Relaxed structures from a DFT study of H at the Σ9 (111)/(-1-15)[1-10] asymmetric tilt grain boundary in fcc Cu

They can include metastable forms and reference structures, such as a clean host or a free molecule. Learned potentials proposed many of the starting structures, and made any amorphous part.

A slab (Cu216H), relaxed in r2SCAN with the first 36 atoms held:
217
Lattice="7.5851 0 0 0 13.1378 0 0 0 36.36" pbc="T T F"
Cu 0.634 2.524 16.839
Cu 3.162 2.524 16.839
Cu 5.69 2.524 16.839
Cu 1.898 9.424 17.022
Cu 4.426 9.424 17.022
Cu 6.955 9.424 17.022
Cu 0.634 4.901 17.358
Cu 3.162 4.901 17.358
Cu 5.69 4.901 17.358
Cu 0.634 11.555 17.568
Cu 3.162 11.555 17.568
Cu 5.69 11.555 17.568
Cu 1.898 0.599 17.704
Cu 4.426 0.599 17.704
Cu 6.955 0.599 17.704
Cu 0.634 7.413 17.713
Cu 3.162 7.413 17.713
Cu 5.69 7.413 17.713
Cu 1.898 3.541 19.184
Cu 4.426 3.541 19.184
Cu 6.955 3.541 19.184
Cu 0.634 10.026 19.457
Cu 3.162 10.026 19.457
Cu 5.69 10.026 19.457
Cu 0.634 1.389 19.61
Cu 3.162 1.389 19.61
Cu 5.69 1.389 19.61
Cu 0.634 5.734 19.612
Cu 3.162 5.734 19.612
Cu 5.69 5.734 19.612
Cu 1.898 12.249 19.642
Cu 4.426 12.249 19.642
Cu 6.955 12.249 19.642
Cu 1.898 7.91 19.709
Cu 4.426 7.91 19.709
Cu 6.955 7.91 19.709
H 0.653 4.012 6.393
Cu 0.654 5.719 6.52
Cu 3.197 5.751 6.543
Cu 5.696 5.752 6.544
Cu 1.92 11.88 6.503
Cu 4.449 11.891 6.503
Cu 6.978 11.88 6.504
Cu 1.904 7.926 6.815
Cu 4.443 7.946 6.812
Cu 6.985 7.926 6.815
Cu 1.924 1.213 7.049
Cu 6.975 1.213 7.049
Cu 4.449 1.252 7.05
Cu 1.919 3.741 7.552
Cu 6.973 3.742 7.552
Cu 4.446 3.774 7.614
Cu 0.656 10.048 7.588
Cu 3.184 10.046 7.584
Cu 5.713 10.045 7.583
Cu 0.655 12.69 8.405
Cu 3.187 12.696 8.402
Cu 5.708 12.694 8.402
Cu 1.919 6.177 8.558
Cu 4.446 6.167 8.557
Cu 6.974 6.176 8.558
Cu 0.654 2.033 9.027
Cu 3.175 2.053 9.005
Cu 5.719 2.052 9.005
Cu 1.921 8.56 9.167
Cu 4.449 8.555 9.165
Cu 6.976 8.559 9.167
Cu 3.163 4.411 9.75
Cu 5.722 4.411 9.749
Cu 1.918 10.962 9.699
Cu 4.444 10.964 9.699
Cu 6.971 10.962 9.699
Cu 0.651 4.416 9.775
Cu 1.918 0.3 10.435
Cu 4.444 0.313 10.428
Cu 6.969 0.3 10.435
Cu 0.652 6.886 10.584
Cu 3.182 6.887 10.585
Cu 5.706 6.888 10.585
Cu 1.914 2.714 11.115
Cu 4.44 2.717 11.111
Cu 6.966 2.713 11.114
Cu 0.649 9.297 11.194
Cu 3.179 9.297 11.193
Cu 5.705 9.298 11.193
Cu 1.911 5.145 11.832
Cu 4.438 5.138 11.813
Cu 6.964 5.146 11.833
Cu 0.645 11.704 11.758
Cu 3.175 11.706 11.761
Cu 5.7 11.706 11.76
Cu 0.644 1.032 12.506
Cu 3.174 1.033 12.51
Cu 5.7 1.033 12.509
Cu 1.91 7.621 12.664
Cu 4.438 7.623 12.667
Cu 6.966 7.62 12.663
Cu 0.642 3.451 13.18
Cu 3.172 3.452 13.184
Cu 5.698 3.452 13.184
Cu 1.907 10.013 13.239
Cu 4.434 10.012 13.243
Cu 6.962 10.011 13.239
Cu 1.903 12.436 13.777
Cu 4.432 12.436 13.777
Cu 6.962 12.435 13.777
Cu 0.64 5.853 13.872
Cu 3.172 5.853 13.868
Cu 5.694 5.853 13.868
Cu 1.904 1.812 14.594
Cu 4.434 1.813 14.594
Cu 6.963 1.812 14.593
Cu 0.641 8.385 14.813
Cu 3.168 8.385 14.816
Cu 5.698 8.386 14.815
Cu 1.901 4.14 15.292
Cu 4.43 4.141 15.295
Cu 6.959 4.14 15.293
Cu 0.634 10.787 15.26
Cu 3.163 10.788 15.261
Cu 5.691 10.789 15.26
Cu 0.639 0.061 15.728
Cu 3.167 0.061 15.727
Cu 5.696 0.061 15.727
Cu 1.902 6.532 15.86
Cu 4.429 6.533 15.862
Cu 6.957 6.532 15.861
Cu 0.641 2.891 21.51
Cu 3.169 2.891 21.511
Cu 5.697 2.891 21.51
Cu 1.904 0.658 21.645
Cu 4.433 0.657 21.645
Cu 6.961 0.658 21.645
Cu 1.904 5.021 21.62
Cu 4.432 5.02 21.62
Cu 6.961 5.021 21.62
Cu 1.905 9.425 21.642
Cu 4.433 9.425 21.643
Cu 6.962 9.425 21.642
Cu 0.639 7.205 21.716
Cu 3.168 7.205 21.715
Cu 5.696 7.205 21.715
Cu 0.64 11.578 21.662
Cu 3.168 11.578 21.662
Cu 5.697 11.578 21.662
Cu 1.914 2.143 23.637
Cu 4.442 2.143 23.636
Cu 6.971 2.143 23.636
Cu 0.648 4.309 23.67
Cu 3.176 4.309 23.67
Cu 5.705 4.309 23.67
Cu 1.912 6.487 23.737
Cu 4.44 6.487 23.737
Cu 6.968 6.487 23.737
Cu 0.649 8.693 23.722
Cu 3.178 8.692 23.722
Cu 5.706 8.692 23.721
Cu 1.913 10.877 23.721
Cu 4.441 10.877 23.721
Cu 6.969 10.877 23.721
Cu 0.649 13.072 23.697
Cu 3.177 13.072 23.697
Cu 5.705 13.072 23.697
Cu 0.649 1.405 25.726
Cu 3.177 1.405 25.726
Cu 5.706 1.405 25.726
Cu 1.913 3.586 25.737
Cu 4.441 3.587 25.737
Cu 6.97 3.586 25.737
Cu 0.649 5.765 25.78
Cu 3.177 5.765 25.781
Cu 5.705 5.765 25.781
Cu 1.913 7.96 25.785
Cu 4.442 7.96 25.785
Cu 6.97 7.96 25.785
Cu 0.648 10.152 25.782
Cu 3.177 10.152 25.782
Cu 5.705 10.152 25.782
Cu 1.913 12.347 25.767
Cu 4.441 12.347 25.767
Cu 6.969 12.347 25.767
Cu 1.923 0.68 27.799
Cu 4.452 0.68 27.799
Cu 6.98 0.68 27.799
Cu 0.658 2.864 27.797
Cu 3.186 2.864 27.797
Cu 5.715 2.864 27.797
Cu 1.922 5.046 27.827
Cu 4.45 5.046 27.827
Cu 6.979 5.046 27.827
Cu 0.659 7.237 27.84
Cu 3.187 7.237 27.84
Cu 5.715 7.237 27.84
Cu 1.922 9.428 27.838
Cu 4.45 9.428 27.839
Cu 6.979 9.428 27.839
Cu 0.658 11.621 27.826
Cu 3.187 11.621 27.825
Cu 5.715 11.621 27.826
Cu 1.927 2.137 29.844
Cu 4.455 2.137 29.844
Cu 6.984 2.136 29.844
Cu 0.663 13.089 29.849
Cu 3.192 13.089 29.849
Cu 5.72 13.089 29.85
Cu 0.662 4.319 29.862
Cu 3.191 4.319 29.862
Cu 5.719 4.319 29.862
Cu 1.927 6.508 29.878
Cu 4.455 6.508 29.878
Cu 6.984 6.508 29.878
Cu 0.663 8.702 29.88
Cu 3.191 8.702 29.881
Cu 5.719 8.702 29.881
Cu 1.927 10.896 29.87
Cu 4.455 10.896 29.871
Cu 6.984 10.896 29.87

A slab (Cu216H), relaxed in r2SCAN with the first 36 atoms held:
217
Lattice="7.5851 0 0 0 13.1378 0 0 0 36.36" pbc="T T F"
Cu 0.634 2.524 16.839
Cu 3.162 2.524 16.839
Cu 5.69 2.524 16.839
Cu 1.898 9.424 17.022
Cu 4.426 9.424 17.022
Cu 6.955 9.424 17.022
Cu 0.634 4.901 17.358
Cu 3.162 4.901 17.358
Cu 5.69 4.901 17.358
Cu 0.634 11.555 17.568
Cu 3.162 11.555 17.568
Cu 5.69 11.555 17.568
Cu 1.898 0.599 17.704
Cu 4.426 0.599 17.704
Cu 6.955 0.599 17.704
Cu 0.634 7.413 17.713
Cu 3.162 7.413 17.713
Cu 5.69 7.413 17.713
Cu 1.898 3.541 19.184
Cu 4.426 3.541 19.184
Cu 6.955 3.541 19.184
Cu 0.634 10.026 19.457
Cu 3.162 10.026 19.457
Cu 5.69 10.026 19.457
Cu 0.634 1.389 19.61
Cu 3.162 1.389 19.61
Cu 5.69 1.389 19.61
Cu 0.634 5.734 19.612
Cu 3.162 5.734 19.612
Cu 5.69 5.734 19.612
Cu 1.898 12.249 19.642
Cu 4.426 12.249 19.642
Cu 6.955 12.249 19.642
Cu 1.898 7.91 19.709
Cu 4.426 7.91 19.709
Cu 6.955 7.91 19.709
H 0.654 7.3 5.759
Cu 3.2 5.716 6.544
Cu 5.697 5.716 6.544
Cu 0.656 5.75 6.508
Cu 1.926 11.909 6.494
Cu 4.451 11.896 6.502
Cu 6.977 11.908 6.495
Cu 1.917 7.958 6.743
Cu 6.975 7.957 6.74
Cu 4.446 7.928 6.818
Cu 1.924 1.26 7.046
Cu 4.453 1.251 7.047
Cu 6.981 1.26 7.046
Cu 1.907 3.79 7.609
Cu 4.447 3.762 7.616
Cu 6.987 3.788 7.609
Cu 3.185 10.048 7.566
Cu 5.719 10.048 7.567
Cu 0.659 10.083 7.589
Cu 0.658 12.708 8.395
Cu 3.186 12.706 8.397
Cu 5.715 12.705 8.396
Cu 1.927 6.16 8.555
Cu 4.448 6.164 8.553
Cu 6.969 6.159 8.556
Cu 0.656 2.053 9.015
Cu 3.181 2.054 9.012
Cu 5.716 2.053 9.012
Cu 1.926 8.552 9.128
Cu 6.978 8.551 9.127
Cu 4.453 8.559 9.152
Cu 1.921 10.966 9.689
Cu 4.447 10.967 9.687
Cu 6.974 10.965 9.688
Cu 0.652 4.422 9.774
Cu 3.187 4.413 9.784
Cu 5.703 4.413 9.784
Cu 1.917 0.307 10.43
Cu 4.447 0.311 10.428
Cu 6.975 0.307 10.43
Cu 0.654 6.894 10.564
Cu 3.185 6.891 10.579
Cu 5.708 6.891 10.579
Cu 1.913 2.717 11.115
Cu 4.443 2.71 11.125
Cu 6.972 2.717 11.113
Cu 0.652 9.298 11.173
Cu 3.179 9.299 11.177
Cu 5.71 9.299 11.178
Cu 1.91 5.153 11.83
Cu 4.439 5.151 11.838
Cu 6.969 5.152 11.83
Cu 0.647 11.705 11.752
Cu 3.176 11.708 11.752
Cu 5.704 11.707 11.752
Cu 0.647 1.033 12.508
Cu 3.171 1.033 12.51
Cu 5.706 1.032 12.509
Cu 1.912 7.623 12.652
Cu 4.44 7.627 12.666
Cu 6.969 7.624 12.652
Cu 0.644 3.454 13.186
Cu 3.171 3.455 13.185
Cu 5.702 3.455 13.185
Cu 1.908 10.011 13.231
Cu 4.436 10.013 13.231
Cu 6.964 10.012 13.23
Cu 1.904 12.432 13.774
Cu 4.434 12.436 13.771
Cu 6.963 12.432 13.774
Cu 0.641 5.858 13.871
Cu 3.169 5.858 13.871
Cu 5.7 5.859 13.872
Cu 1.906 1.812 14.596
Cu 4.435 1.813 14.593
Cu 6.963 1.812 14.595
Cu 0.642 8.384 14.802
Cu 3.169 8.386 14.81
Cu 5.7 8.386 14.811
Cu 1.903 4.142 15.294
Cu 4.431 4.143 15.293
Cu 6.959 4.142 15.295
Cu 0.635 10.784 15.259
Cu 3.165 10.787 15.257
Cu 5.691 10.787 15.257
Cu 0.639 0.058 15.726
Cu 3.168 0.059 15.726
Cu 5.696 0.059 15.726
Cu 1.901 6.535 15.862
Cu 4.43 6.535 15.86
Cu 6.959 6.535 15.862
Cu 0.642 2.892 21.511
Cu 3.17 2.891 21.512
Cu 5.698 2.891 21.512
Cu 1.905 0.658 21.646
Cu 4.433 0.658 21.646
Cu 6.961 0.658 21.645
Cu 1.905 5.022 21.621
Cu 4.433 5.021 21.621
Cu 6.962 5.022 21.621
Cu 1.906 9.425 21.643
Cu 4.434 9.425 21.643
Cu 6.963 9.426 21.643
Cu 0.64 7.206 21.716
Cu 3.169 7.206 21.716
Cu 5.697 7.206 21.716
Cu 0.641 11.579 21.663
Cu 3.169 11.579 21.663
Cu 5.698 11.579 21.663
Cu 1.915 2.144 23.638
Cu 4.444 2.144 23.639
Cu 6.972 2.144 23.638
Cu 0.649 4.31 23.672
Cu 3.178 4.31 23.672
Cu 5.706 4.31 23.672
Cu 1.913 6.489 23.739
Cu 4.441 6.488 23.739
Cu 6.97 6.488 23.739
Cu 0.65 8.693 23.724
Cu 3.179 8.693 23.723
Cu 5.707 8.693 23.723
Cu 1.914 10.878 23.723
Cu 4.442 10.879 23.722
Cu 6.97 10.878 23.723
Cu 0.649 13.073 23.699
Cu 3.178 13.073 23.699
Cu 5.707 13.073 23.699
Cu 0.651 1.406 25.729
Cu 3.179 1.406 25.729
Cu 5.708 1.406 25.729
Cu 1.915 3.588 25.74
Cu 4.443 3.588 25.739
Cu 6.971 3.587 25.74
Cu 0.65 5.766 25.783
Cu 3.179 5.766 25.783
Cu 5.707 5.766 25.783
Cu 1.915 7.961 25.788
Cu 4.443 7.961 25.787
Cu 6.972 7.961 25.787
Cu 0.65 10.153 25.785
Cu 3.179 10.153 25.785
Cu 5.707 10.153 25.784
Cu 1.914 12.348 25.769
Cu 4.443 12.348 25.769
Cu 6.971 12.348 25.769
Cu 1.926 0.681 27.803
Cu 4.454 0.681 27.803
Cu 6.982 0.681 27.803
Cu 0.66 2.865 27.801
Cu 3.189 2.865 27.801
Cu 5.717 2.866 27.801
Cu 1.925 5.048 27.83
Cu 4.453 5.048 27.83
Cu 6.981 5.048 27.83
Cu 0.661 7.238 27.842
Cu 3.19 7.239 27.843
Cu 5.718 7.238 27.842
Cu 1.925 9.43 27.842
Cu 4.453 9.43 27.842
Cu 6.981 9.43 27.842
Cu 0.661 11.623 27.829
Cu 3.189 11.623 27.828
Cu 5.718 11.623 27.828
Cu 1.93 2.138 29.848
Cu 4.458 2.138 29.849
Cu 6.986 2.138 29.848
Cu 0.665 4.321 29.865
Cu 3.193 4.321 29.866
Cu 5.721 4.321 29.866
Cu 1.93 6.51 29.882
Cu 4.458 6.51 29.882
Cu 6.986 6.51 29.881
Cu 0.665 8.703 29.884
Cu 3.194 8.703 29.885
Cu 5.722 8.703 29.884
Cu 1.93 10.898 29.875
Cu 4.458 10.898 29.875
Cu 6.986 10.898 29.875
Cu 0.666 13.091 29.854
Cu 3.195 13.091 29.854
Cu 5.723 13.091 29.854

A slab (Cu216H), relaxed in r2SCAN with the first 36 atoms held:
217
Lattice="7.5851 0 0 0 13.1378 0 0 0 36.36" pbc="T T F"
Cu 0.634 2.524 16.839
Cu 3.162 2.524 16.839
Cu 5.69 2.524 16.839
Cu 1.898 9.424 17.022
Cu 4.426 9.424 17.022
Cu 6.955 9.424 17.022
Cu 0.634 4.901 17.358
Cu 3.162 4.901 17.358
Cu 5.69 4.901 17.358
Cu 0.634 11.555 17.568
Cu 3.162 11.555 17.568
Cu 5.69 11.555 17.568
Cu 1.898 0.599 17.704
Cu 4.426 0.599 17.704
Cu 6.955 0.599 17.704
Cu 0.634 7.413 17.713
Cu 3.162 7.413 17.713
Cu 5.69 7.413 17.713
Cu 1.898 3.541 19.184
Cu 4.426 3.541 19.184
Cu 6.955 3.541 19.184
Cu 0.634 10.026 19.457
Cu 3.162 10.026 19.457
Cu 5.69 10.026 19.457
Cu 0.634 1.389 19.61
Cu 3.162 1.389 19.61
Cu 5.69 1.389 19.61
Cu 0.634 5.734 19.612
Cu 3.162 5.734 19.612
Cu 5.69 5.734 19.612
Cu 1.898 12.249 19.642
Cu 4.426 12.249 19.642
Cu 6.955 12.249 19.642
Cu 1.898 7.91 19.709
Cu 4.426 7.91 19.709
Cu 6.955 7.91 19.709
Cu 0.652 5.727 6.536
Cu 3.18 5.727 6.535
Cu 5.708 5.727 6.536
Cu 1.918 11.898 6.5
Cu 4.446 11.898 6.5
Cu 6.974 11.898 6.5
Cu 1.914 7.931 6.805
Cu 4.442 7.931 6.805
Cu 6.97 7.931 6.805
Cu 1.919 1.252 7.047
Cu 4.447 1.252 7.047
Cu 6.976 1.252 7.047
Cu 1.914 3.77 7.612
Cu 4.443 3.77 7.612
Cu 6.971 3.77 7.612
Cu 0.654 10.05 7.573
Cu 3.182 10.05 7.573
Cu 5.71 10.05 7.573
Cu 0.652 12.704 8.397
Cu 3.181 12.704 8.397
Cu 5.709 12.704 8.397
Cu 1.916 6.163 8.545
Cu 4.444 6.163 8.545
Cu 6.973 6.163 8.545
Cu 0.651 2.05 9.014
Cu 3.18 2.05 9.014
Cu 5.708 2.05 9.014
Cu 1.919 8.555 9.154
Cu 4.447 8.555 9.154
Cu 6.975 8.555 9.153
Cu 1.914 10.964 9.688
Cu 4.442 10.964 9.688
Cu 6.971 10.963 9.688
Cu 0.649 4.417 9.776
Cu 3.177 4.417 9.776
Cu 5.705 4.417 9.776
Cu 1.913 0.306 10.43
Cu 4.441 0.306 10.43
Cu 6.97 0.306 10.43
Cu 0.65 6.886 10.573
Cu 3.178 6.886 10.574
Cu 5.707 6.886 10.573
Cu 1.91 2.713 11.117
Cu 4.438 2.713 11.117
Cu 6.967 2.713 11.117
Cu 0.648 9.297 11.183
Cu 3.176 9.297 11.183
Cu 5.704 9.297 11.183
Cu 1.908 5.148 11.834
Cu 4.436 5.147 11.834
Cu 6.965 5.148 11.834
Cu 0.643 11.706 11.753
Cu 3.171 11.706 11.753
Cu 5.7 11.706 11.753
Cu 0.643 1.031 12.51
Cu 3.171 1.031 12.511
Cu 5.699 1.031 12.51
Cu 1.909 7.621 12.656
Cu 4.437 7.621 12.656
Cu 6.965 7.621 12.656
Cu 0.641 3.452 13.186
Cu 3.17 3.452 13.186
Cu 5.698 3.452 13.186
Cu 1.904 10.011 13.233
Cu 4.433 10.011 13.233
Cu 6.961 10.011 13.232
Cu 1.902 12.432 13.775
Cu 4.43 12.432 13.775
Cu 6.959 12.432 13.775
Cu 0.64 5.856 13.872
Cu 3.168 5.856 13.872
Cu 5.696 5.856 13.872
Cu 1.904 1.811 14.595
Cu 4.432 1.811 14.596
Cu 6.961 1.811 14.596
Cu 0.64 8.384 14.808
Cu 3.168 8.384 14.807
Cu 5.697 8.384 14.808
Cu 1.901 4.141 15.294
Cu 4.43 4.141 15.294
Cu 6.958 4.141 15.294
Cu 0.633 10.785 15.258
Cu 3.161 10.785 15.258
Cu 5.69 10.785 15.259
Cu 0.638 0.058 15.726
Cu 3.166 0.058 15.726
Cu 5.694 0.058 15.726
Cu 1.901 6.534 15.862
Cu 4.429 6.534 15.862
Cu 6.957 6.534 15.862
Cu 0.642 2.89 21.51
Cu 3.169 2.89 21.511
Cu 5.697 2.89 21.511
Cu 1.905 0.656 21.645
Cu 4.432 0.656 21.645
Cu 6.961 0.656 21.643
Cu 1.904 5.02 21.619
Cu 4.433 5.019 21.619
Cu 6.961 5.019 21.62
Cu 1.905 9.423 21.645
Cu 4.434 9.423 21.645
Cu 6.962 9.424 21.644
Cu 0.641 7.203 21.716
Cu 3.168 7.205 21.715
Cu 5.695 7.203 21.716
Cu 0.64 11.575 21.661
Cu 3.168 11.578 21.663
Cu 5.697 11.575 21.661
Cu 1.915 2.141 23.637
Cu 4.443 2.142 23.637
Cu 6.972 2.141 23.634
Cu 0.65 4.307 23.67
Cu 3.177 4.308 23.667
Cu 5.705 4.307 23.67
Cu 1.916 6.484 23.74
Cu 4.436 6.484 23.741
Cu 6.969 6.485 23.735
Cu 0.649 8.689 23.722
Cu 3.178 8.689 23.725
Cu 5.707 8.689 23.723
Cu 1.913 10.876 23.722
Cu 4.442 10.876 23.722
Cu 6.97 10.879 23.725
Cu 0.649 13.069 23.696
Cu 3.178 13.072 23.7
Cu 5.707 13.069 23.696
Cu 0.649 1.401 25.722
Cu 3.179 1.405 25.729
Cu 5.708 1.401 25.722
Cu 1.916 3.586 25.735
Cu 4.44 3.587 25.736
Cu 6.971 3.585 25.733
Cu 0.652 5.763 25.777
Cu 3.178 5.755 25.802
Cu 5.704 5.763 25.777
Cu 1.914 7.956 25.786
Cu 4.443 7.956 25.786
Cu 6.971 7.954 25.787
Cu 0.649 10.15 25.781
Cu 3.178 10.15 25.782
Cu 5.706 10.149 25.781
Cu 1.912 12.346 25.767
Cu 4.442 12.345 25.766
Cu 6.97 12.353 25.777
Cu 1.922 0.676 27.798
Cu 4.454 0.676 27.797
Cu 6.981 0.697 27.824
Cu 0.658 2.861 27.788
Cu 3.187 2.867 27.795
Cu 5.715 2.861 27.786
Cu 6.98 5.045 27.816
Cu 0.662 7.232 27.838
Cu 3.188 7.232 27.837
Cu 5.714 7.232 27.84
Cu 1.923 9.425 27.837
Cu 4.451 9.425 27.837
Cu 6.98 9.425 27.838
Cu 0.658 11.618 27.823
Cu 3.187 11.617 27.824
Cu 5.717 11.617 27.823
Cu 1.904 5.035 27.85
Cu 4.47 5.035 27.85
Cu 1.942 2.122 29.83
Cu 4.443 2.123 29.83
Cu 0.664 13.085 29.848
Cu 3.192 13.077 29.848
Cu 5.721 13.085 29.847
Cu 6.984 2.136 29.894
Cu 0.662 4.317 29.911
Cu 3.191 4.317 29.859
Cu 5.721 4.316 29.909
Cu 1.927 6.508 29.878
Cu 4.456 6.508 29.878
Cu 6.984 6.531 29.865
Cu 0.666 8.705 29.879
Cu 3.191 8.698 29.877
Cu 5.717 8.705 29.88
Cu 1.927 10.894 29.868
Cu 4.457 10.894 29.868
Cu 6.984 10.893 29.87
H 6.984 3.586 30.835

A slab (Cu216H), relaxed in r2SCAN with the first 36 atoms held:
217
Lattice="7.5851 0 0 0 13.1378 0 0 0 36.36" pbc="T T F"
Cu 0.634 2.524 16.839
Cu 3.162 2.524 16.839
Cu 5.69 2.524 16.839
Cu 1.898 9.424 17.022
Cu 4.426 9.424 17.022
Cu 6.955 9.424 17.022
Cu 0.634 4.901 17.358
Cu 3.162 4.901 17.358
Cu 5.69 4.901 17.358
Cu 0.634 11.555 17.568
Cu 3.162 11.555 17.568
Cu 5.69 11.555 17.568
Cu 1.898 0.599 17.704
Cu 4.426 0.599 17.704
Cu 6.955 0.599 17.704
Cu 0.634 7.413 17.713
Cu 3.162 7.413 17.713
Cu 5.69 7.413 17.713
Cu 1.898 3.541 19.184
Cu 4.426 3.541 19.184
Cu 6.955 3.541 19.184
Cu 0.634 10.026 19.457
Cu 3.162 10.026 19.457
Cu 5.69 10.026 19.457
Cu 0.634 1.389 19.61
Cu 3.162 1.389 19.61
Cu 5.69 1.389 19.61
Cu 0.634 5.734 19.612
Cu 3.162 5.734 19.612
Cu 5.69 5.734 19.612
Cu 1.898 12.249 19.642
Cu 4.426 12.249 19.642
Cu 6.955 12.249 19.642
Cu 1.898 7.91 19.709
Cu 4.426 7.91 19.709
Cu 6.955 7.91 19.709
H 0.66 0.121 6.176
Cu 0.66 5.731 6.535
Cu 3.189 5.731 6.535
Cu 5.716 5.73 6.535
Cu 1.918 11.932 6.484
Cu 4.455 11.906 6.506
Cu 6.992 11.932 6.485
Cu 1.923 7.936 6.806
Cu 4.451 7.941 6.805
Cu 6.977 7.937 6.806
Cu 4.457 1.24 7.049
Cu 1.917 1.251 7.013
Cu 6.997 1.252 7.013
Cu 1.921 3.768 7.61
Cu 4.452 3.769 7.608
Cu 6.983 3.768 7.61
Cu 0.663 10.049 7.584
Cu 3.178 10.073 7.567
Cu 5.732 10.074 7.567
Cu 3.192 12.698 8.411
Cu 5.715 12.698 8.411
Cu 1.924 6.163 8.544
Cu 4.452 6.167 8.544
Cu 6.981 6.163 8.544
Cu 0.661 12.689 8.456
Cu 3.176 2.043 8.995
Cu 5.728 2.044 8.995
Cu 0.66 2.054 9.022
Cu 4.453 8.566 9.145
Cu 6.978 8.55 9.156
Cu 1.928 8.55 9.155
Cu 1.926 10.956 9.69
Cu 4.45 10.96 9.701
Cu 6.973 10.957 9.691
Cu 0.656 4.422 9.778
Cu 3.185 4.415 9.772
Cu 5.712 4.416 9.772
Cu 1.927 0.314 10.437
Cu 4.449 0.309 10.438
Cu 6.972 0.314 10.437
Cu 0.656 6.886 10.574
Cu 3.188 6.885 10.573
Cu 5.71 6.885 10.573
Cu 1.919 2.719 11.12
Cu 4.446 2.709 11.1
Cu 6.971 2.718 11.12
Cu 0.653 9.298 11.182
Cu 3.181 9.296 11.184
Cu 5.712 9.296 11.185
Cu 1.915 5.15 11.833
Cu 4.442 5.144 11.833
Cu 6.968 5.149 11.833
Cu 0.649 11.707 11.755
Cu 3.176 11.707 11.755
Cu 5.708 11.707 11.755
Cu 0.649 1.034 12.512
Cu 3.177 1.035 12.515
Cu 5.705 1.035 12.514
Cu 1.913 7.622 12.656
Cu 4.441 7.623 12.653
Cu 6.972 7.621 12.656
Cu 0.646 3.455 13.187
Cu 3.177 3.452 13.186
Cu 5.699 3.452 13.185
Cu 1.909 10.01 13.235
Cu 4.438 10.013 13.232
Cu 6.967 10.01 13.235
Cu 1.907 12.433 13.777
Cu 4.436 12.434 13.774
Cu 6.964 12.433 13.777
Cu 0.643 5.857 13.872
Cu 3.172 5.858 13.871
Cu 5.7 5.858 13.87
Cu 1.907 1.813 14.597
Cu 4.437 1.812 14.597
Cu 6.966 1.813 14.597
Cu 0.643 8.384 14.81
Cu 3.173 8.385 14.808
Cu 5.699 8.384 14.806
Cu 1.904 4.143 15.293
Cu 4.431 4.143 15.296
Cu 6.958 4.143 15.294
Cu 0.637 10.785 15.259
Cu 3.166 10.785 15.259
Cu 5.693 10.785 15.259
Cu 0.641 0.058 15.727
Cu 3.169 0.059 15.727
Cu 5.697 0.059 15.727
Cu 1.903 6.535 15.862
Cu 4.431 6.534 15.862
Cu 6.959 6.535 15.862
Cu 0.643 2.892 21.512
Cu 3.171 2.892 21.51
Cu 5.7 2.892 21.51
Cu 1.906 0.659 21.645
Cu 4.435 0.658 21.645
Cu 6.963 0.659 21.645
Cu 1.906 5.022 21.62
Cu 4.434 5.022 21.62
Cu 6.962 5.022 21.62
Cu 1.908 9.426 21.642
Cu 4.436 9.426 21.642
Cu 6.964 9.426 21.642
Cu 0.641 7.206 21.715
Cu 3.17 7.206 21.716
Cu 5.698 7.206 21.716
Cu 0.642 11.579 21.663
Cu 3.17 11.579 21.663
Cu 5.699 11.579 21.662
Cu 1.918 2.144 23.637
Cu 4.446 2.144 23.636
Cu 6.974 2.144 23.637
Cu 0.652 4.31 23.67
Cu 3.18 4.31 23.67
Cu 5.709 4.31 23.67
Cu 1.915 6.489 23.738
Cu 4.443 6.489 23.738
Cu 6.972 6.489 23.738
Cu 0.653 8.694 23.722
Cu 3.181 8.694 23.722
Cu 5.71 8.694 23.722
Cu 1.916 10.878 23.722
Cu 4.445 10.879 23.721
Cu 6.973 10.878 23.722
Cu 0.652 13.073 23.698
Cu 3.181 13.073 23.697
Cu 5.709 13.073 23.697
Cu 0.654 1.407 25.726
Cu 3.183 1.407 25.726
Cu 5.71 1.407 25.726
Cu 1.918 3.588 25.737
Cu 4.446 3.588 25.737
Cu 6.975 3.588 25.737
Cu 0.654 5.767 25.781
Cu 3.182 5.767 25.781
Cu 5.711 5.767 25.781
Cu 1.919 7.962 25.785
Cu 4.447 7.961 25.786
Cu 6.975 7.962 25.786
Cu 0.653 10.154 25.783
Cu 3.182 10.154 25.783
Cu 5.71 10.154 25.783
Cu 1.918 12.348 25.767
Cu 4.446 12.348 25.767
Cu 6.974 12.348 25.767
Cu 1.929 0.681 27.8
Cu 4.458 0.681 27.8
Cu 6.986 0.681 27.8
Cu 0.664 2.866 27.798
Cu 3.192 2.866 27.798
Cu 5.72 2.866 27.798
Cu 1.928 5.048 27.827
Cu 4.457 5.048 27.827
Cu 6.985 5.048 27.827
Cu 0.665 7.239 27.84
Cu 3.193 7.238 27.84
Cu 5.721 7.238 27.84
Cu 1.928 9.43 27.839
Cu 4.457 9.43 27.839
Cu 6.985 9.43 27.839
Cu 0.664 11.623 27.826
Cu 3.193 11.623 27.826
Cu 5.721 11.623 27.826
Cu 1.933 2.138 29.845
Cu 4.462 2.138 29.844
Cu 6.99 2.138 29.844
Cu 0.67 13.091 29.85
Cu 0.669 4.321 29.862
Cu 3.197 4.321 29.862
Cu 5.725 4.321 29.862
Cu 1.934 6.51 29.879
Cu 4.462 6.51 29.879
Cu 6.99 6.51 29.879
Cu 0.669 8.703 29.881
Cu 3.197 8.703 29.881
Cu 5.726 8.703 29.881
Cu 1.933 10.898 29.871
Cu 4.462 10.898 29.871
Cu 6.99 10.898 29.871
Cu 3.198 13.091 29.85
Cu 5.727 13.091 29.85
